Relaxed point defects in PtO (P42/mmc)

Each is one defect in a periodic cell, named by the atoms that it adds and removes. Nearby atoms may have rearranged, and its site needn't be the most stable one. Unless it was free, the lattice is the bulk crystal's, which may come from another functional.

One Pt vacancy (O32Pt31), relaxed in r2SCAN:
63
Lattice="6.2497 6.2497 -5.2759 6.2497 -6.2497 -5.2759 -6.2497 -6.2497 -5.2759" pbc="T T T"
Pt 4.709 -6.274 -13.203
O 3.106 -9.372 -11.865
O 3.117 -6.244 -11.873
O 3.117 -3.131 -11.873
O 6.25 -3.118 -11.867
Pt 3.108 -7.805 -10.552
Pt 3.107 -4.687 -10.552
Pt 6.25 -4.687 -10.552
Pt 3.108 -1.569 -10.552
Pt 6.25 -1.561 -10.552
Pt 9.391 -1.569 -10.552
O 3.106 -9.372 -9.239
O 0 -9.349 -9.209
O 0 -6.256 -9.226
O 3.117 -6.244 -9.23
O 0 -3.119 -9.226
O 3.117 -3.131 -9.23
O 6.25 -3.118 -9.236
O 0 -0.026 -9.209
O 3.106 -0.003 -9.239
O 6.25 0.003 -9.236
O 9.393 -0.003 -9.239
Pt -1.541 -9.35 -7.928
Pt 1.541 -9.35 -7.928
Pt 4.709 -6.274 -7.9
Pt -1.567 -6.245 -7.908
Pt 1.567 -6.245 -7.908
Pt -1.567 -3.129 -7.908
Pt 1.567 -3.129 -7.908
Pt 4.709 -3.1 -7.9
Pt 7.79 -3.1 -7.9
Pt 1.541 -0.025 -7.928
Pt 4.683 0.004 -7.919
Pt 7.816 0.004 -7.919
O -3.144 -6.252 -6.589
O 3.144 -6.252 -6.589
O 0 -6.247 -6.591
O 0 -3.128 -6.591
O 3.144 -3.122 -6.589
O 6.25 -3.099 -6.619
O 0 -0.007 -6.592
O 3.133 0.006 -6.598
O 6.25 -0.006 -6.602
O 3.133 3.119 -6.598
O 6.25 3.131 -6.602
Pt -3.14 -4.687 -5.276
Pt 0 -4.687 -5.276
Pt 3.14 -4.687 -5.276
Pt 0 -1.564 -5.276
Pt 3.141 -1.556 -5.276
Pt 6.25 -1.62 -5.276
Pt 3.143 1.562 -5.276
Pt 6.25 1.562 -5.276
Pt 6.25 4.745 -5.276
O 0 -3.128 -3.96
O 3.144 -3.122 -3.963
O 0 -0.007 -3.96
O 3.133 0.006 -3.954
O 3.133 3.119 -3.954
Pt -1.567 -3.129 -2.643
Pt 1.567 -3.129 -2.643
Pt 1.541 -0.025 -2.624
O 0 -0.026 -1.343
